Relaxed surfaces of MgMnCr4O8 (F-43m)

Miller indices refer to the conventional cell with roughly a = 8.4 Å. A slab's termination, or an adsorbate's site, needn't be the most stable one. Unless it was free, the lattice is the bulk crystal's, which may come from another functional.

A (100) slab (24 Cr, 6 Mg, 6 Mn and 48 O atoms), relaxed in r2SCAN+U with the first 30 atoms held:
84
Lattice="5.9615 0 0 0 11.8873 0 0 0 26.8573" pbc="T T F"
Mg 2.981 2.949 11.339
Mg 2.981 8.892 11.339
O 0 1.288 12.272
O 0 4.606 12.287
O 0 7.232 12.272
O 0 10.549 12.287
Cr 1.496 5.923 12.395
Cr 4.465 5.923 12.395
Cr 1.496 11.867 12.395
Cr 4.465 11.867 12.395
O 2.981 1.328 12.479
O 2.981 4.576 12.466
O 2.981 7.272 12.479
O 2.981 10.519 12.466
Mn 0 2.94 13.431
Mn 0 8.883 13.431
O 1.634 5.918 14.398
O 4.327 5.918 14.398
O 1.634 11.861 14.398
O 4.327 11.861 14.398
Cr 2.981 1.461 14.482
Cr 2.981 4.429 14.465
Cr 2.981 7.405 14.482
Cr 2.981 10.373 14.465
O 1.654 2.95 14.589
O 4.307 2.95 14.589
O 1.654 8.893 14.589
O 4.307 8.893 14.589
Mg 0 5.904 15.518
Mg 0 11.848 15.518
Mg 1.116 -0.001 7.962
O 2.752 1.532 8.042
O 2.739 10.345 8.022
O 2.937 4.128 8.169
O 2.932 7.753 8.16
O 5.925 1.553 8.293
Cr 4.371 2.905 8.319
Cr 1.433 2.973 8.339
O 5.849 4.16 8.336
O 5.838 7.731 8.319
Cr 1.427 8.911 8.33
Cr 4.362 8.99 8.323
O 5.92 10.337 8.307
Mn 2.965 5.936 9.04
Mn 3.331 11.863 9.178
O 4.594 2.898 10.237
O 1.327 8.9 10.25
O 4.598 8.974 10.24
Cr 0.026 1.479 10.305
O 1.322 2.968 10.257
Cr 5.923 4.479 10.274
Cr 5.923 7.394 10.253
Cr 0.038 10.392 10.323
O 1.393 11.885 10.305
O 1.31 5.939 10.373
O 4.579 5.941 10.396
O 4.725 11.879 10.474
O 2.98 1.642 16.504
O 2.981 4.271 16.46
O 2.981 7.532 16.482
O 2.98 10.158 16.472
O 0 1.592 16.595
Cr 1.5 2.945 16.557
Cr 4.461 2.945 16.557
O 0 4.277 16.645
O 0 7.531 16.639
Cr 1.501 8.862 16.559
Cr 4.461 8.862 16.559
O 0 10.221 16.61
Mn 2.981 5.886 17.787
Cr 0 1.359 18.493
Mg 2.981 1.414 18.505
O 1.352 2.79 18.546
O 4.609 2.79 18.546
Cr 0 10.457 18.506
Cr 0 4.429 18.556
Cr 0 7.35 18.551
O 1.318 8.989 18.555
O 4.643 8.989 18.555
Mn 2.981 10.366 18.578
O 1.225 5.89 18.74
O 4.737 5.89 18.741
O 1.41 11.868 18.786
O 4.552 11.868 18.786

A (100) slab (24 Cr, 6 Mg, 6 Mn and 48 O atoms), relaxed in r2SCAN+U with the first 28 atoms held:
84
Lattice="5.9615 0 0 0 11.8873 0 0 0 25.8911" pbc="T T F"
O 1.347 2.962 11.339
O 4.615 2.962 11.339
O 1.347 8.906 11.339
O 4.615 8.906 11.339
Cr 0 1.474 11.406
Cr 0 4.45 11.424
Cr 0 7.418 11.406
Cr 0 10.393 11.424
O 1.326 5.938 11.531
O 4.635 5.938 11.531
O 1.326 11.882 11.531
O 4.635 11.882 11.531
Mg 2.981 2.949 12.46
Mg 2.981 8.892 12.46
O 0 1.288 13.393
O 0 4.606 13.408
O 0 7.232 13.393
O 0 10.549 13.408
Cr 1.496 5.923 13.516
Cr 4.465 5.923 13.516
Cr 1.496 11.867 13.516
Cr 4.465 11.867 13.516
O 2.981 1.328 13.599
O 2.981 4.576 13.586
O 2.981 7.272 13.599
O 2.981 10.519 13.586
Mn 0 2.94 14.552
Mn 0 8.883 14.552
O 1.741 5.906 7.273
O 4.22 5.906 7.273
O 1.741 11.849 7.273
O 4.22 11.849 7.273
Cr 2.981 1.458 7.399
O 1.719 3.04 7.391
O 4.242 3.04 7.391
Cr 2.981 4.468 7.379
Cr 2.981 7.402 7.399
O 1.719 8.984 7.391
O 4.242 8.984 7.391
Cr 2.981 10.412 7.379
Mg 0 5.921 8.157
Mg 0 11.865 8.157
O 2.981 1.676 9.287
Cr 1.458 2.97 9.312
Cr 4.503 2.97 9.312
O 2.981 4.271 9.264
O 2.981 7.62 9.287
Cr 1.458 8.913 9.312
Cr 4.503 8.913 9.312
O 2.981 10.215 9.264
O 0 1.605 9.408
O 0 4.329 9.436
O 0 7.549 9.408
O 0 10.273 9.436
Mn 2.981 5.939 10.376
Mn 2.981 11.882 10.376
O 1.638 5.916 15.533
O 4.324 5.916 15.533
O 1.638 11.86 15.533
O 4.324 11.86 15.533
Cr 2.981 1.437 15.6
Cr 2.981 4.451 15.576
Cr 2.981 7.381 15.6
Cr 2.981 10.395 15.576
O 1.674 2.95 15.696
O 4.287 2.95 15.696
O 1.674 8.893 15.696
O 4.287 8.893 15.696
Mg 0 5.9 16.681
Mg 0 11.843 16.681
O 2.981 1.594 17.612
Cr 1.427 2.928 17.583
Cr 4.535 2.928 17.583
O 2.981 4.258 17.595
O 2.981 7.537 17.612
Cr 1.427 8.872 17.583
Cr 4.535 8.872 17.583
O 2.981 10.202 17.595
O 0 1.645 17.692
O 0 4.212 17.701
O 0 7.588 17.692
O 0 10.156 17.701
Mn 2.981 5.888 18.785
Mn 2.981 11.831 18.785

A (311) slab (24 Cr, 6 Mg, 6 Mn and 48 O atoms, net moment 0.8 μB), relaxed in r2SCAN+U with the first 37 atoms held:
84
Lattice="5.9615 0 0 2.9808 9.8611 0 0 0 29.4334" pbc="T T F"
Cr 2.981 1.794 11.47
Cr 4.465 6.721 11.47
Cr 7.458 6.721 11.47
Mg 2.981 9.857 11.772
O 5.962 7.958 11.914
O 2.981 7.906 12.118
O 1.654 3.097 12.198
O 4.307 3.097 12.198
Cr 2.981 4.49 12.712
O 2.981 1.095 13.333
O 4.327 5.867 13.282
O 7.596 5.867 13.282
O 5.962 0.992 13.482
Mn 5.962 8.962 13.664
Cr 1.485 2.243 13.989
Cr 4.477 2.243 13.989
Cr 2.981 7.178 13.989
Mg 5.962 5.379 14.291
O 2.981 3.48 14.433
O 5.962 3.429 14.636
O 4.307 8.481 14.717
O 7.616 8.481 14.717
Cr 5.962 0.013 15.231
O 1.347 1.389 15.801
O 4.615 1.389 15.801
O 2.981 6.479 15.852
O 5.962 6.376 16.001
Mn 2.981 4.485 16.182
Cr 5.962 2.7 16.508
Cr 4.477 7.626 16.508
Cr 7.446 7.626 16.508
Mg 2.981 0.902 16.81
O 2.981 8.864 16.952
O 1.326 4.003 17.236
O 4.635 4.003 17.236
O 5.962 8.812 17.155
Cr 5.962 5.396 17.75
O 1.342 2.367 7.269
Cr 6.298 3.676 7.87
O 4.789 4.918 8.278
O 5.921 0.187 8.375
O 7.387 5.068 8.38
O 2.991 0.097 8.5
Mn 2.974 8.161 8.716
Cr 1.5 1.314 8.85
Cr 4.458 1.224 9.022
Cr 5.979 6.174 9.058
Mg 3.118 4.459 9.201
O 5.924 2.566 9.371
O 2.998 2.512 9.607
O 4.623 7.533 9.649
O 7.287 7.573 9.673
Cr 5.935 8.976 10.171
O 1.633 0.482 10.772
O 4.319 0.475 10.797
O 5.966 5.558 10.863
O 2.995 5.467 10.967
Mn 5.965 3.535 11.133
O 4.625 6.766 18.326
O 7.329 6.75 18.321
O 5.925 2.024 18.378
O 2.998 1.939 18.49
Mn 0.045 0.031 18.676
Cr 1.476 3.141 18.982
Cr 5.992 8.038 19.021
Cr 4.442 3.192 19.058
Mg 3.004 6.353 19.401
O 5.956 4.413 19.495
O 2.919 4.375 19.738
O 4.696 9.359 19.689
O 7.329 9.357 19.698
Cr 3.033 0.89 20.238
O 1.582 2.085 20.656
O 4.25 2.394 20.912
O 5.988 7.341 20.943
O 3.001 7.372 21.079
Mn 6.187 5.406 21.281
Cr 4.445 8.652 21.449
Cr 2.606 3.478 21.485
Cr 7.528 8.646 21.461
Mg 5.969 1.936 21.79
O 5.987 9.779 21.921
O 3.001 9.809 22.024
O 6.901 3.898 22.292
